Relaxed surfaces of GaTa4Ir5 (P2/m)

Miller indices refer to the conventional cell with roughly a = 4.8 Å, b = 2.9 Å, c = 22.7 Å, beta = 95.2°. A slab's termination, or an adsorbate's site, needn't be the most stable one. Unless it was free, the lattice is the bulk crystal's, which may come from another functional.

A (001) slab (2 Ga, 10 Ir and 8 Ta atoms), relaxed in RPBE:
20
Lattice="2.8957 0 0 0 4.8324 0 0 0 35.8248" pbc="T T F"
Ga 0 2.561 7.428
Ir 1.448 0.202 7.514
Ta 0 4.661 9.661
Ir 1.448 2.279 9.861
Ir 1.448 4.145 12.039
Ta 0 1.726 12.141
Ir 1.448 1.103 14.409
Ta 0 3.57 14.456
Ta 0 1.747 16.723
Ir 1.448 4.179 16.765
Ta 0 0.118 19.102
Ir 1.448 2.518 19.06
Ir 1.448 0.762 21.416
Ta 0 3.126 21.369
Ta 0 0.138 23.684
Ir 1.448 2.551 23.786
Ir 1.448 4.418 25.963
Ta 0 2.036 26.164
Ir 1.448 1.663 28.311
Ga 0 4.136 28.397

A (001) slab with H added as an adsorbate (4 Ga, 1 H, 20 Ir and 16 Ta atoms), relaxed in RPBE with the first 32 atoms held:
41
Lattice="2.8957 4.8324 0 -2.8957 4.8324 0 0 0 35.8248" pbc="T T F"
Ga 0 2.561 6.178
Ga 0 7.393 6.178
Ir -1.448 5.034 6.264
Ir 1.448 5.034 6.264
Ta 0 4.661 8.411
Ta 0 9.493 8.411
Ir -1.448 7.111 8.611
Ir 1.448 7.111 8.611
Ir -1.448 4.145 10.789
Ir 1.448 4.145 10.789
Ta 0 1.726 10.891
Ta 0 6.559 10.891
Ta 0 3.57 13.206
Ir -1.448 5.935 13.159
Ir 1.448 5.935 13.159
Ta 0 8.403 13.206
Ta 0 1.747 15.473
Ir -1.448 4.179 15.515
Ir 1.448 4.179 15.515
Ta 0 6.579 15.473
Ir -1.448 2.518 17.81
Ir 1.448 2.518 17.81
Ta 0 0.118 17.852
Ta 0 4.95 17.852
Ta 0 3.126 20.119
Ta 0 7.959 20.119
Ir -1.448 5.594 20.166
Ir 1.448 5.594 20.166
Ta 0 0.138 22.434
Ta 0 4.97 22.434
Ir -1.448 2.551 22.536
Ir 1.448 2.551 22.536
Ir -1.448 4.496 24.686
Ir 1.448 4.42 24.766
Ta -0.011 2.068 24.908
Ta 0.011 6.9 24.908
Ga -0.024 4.101 27.106
Ir -1.448 6.245 27.114
Ir 1.448 6.598 27.059
Ga 0.024 8.933 27.106
H -1.448 6.817 28.631
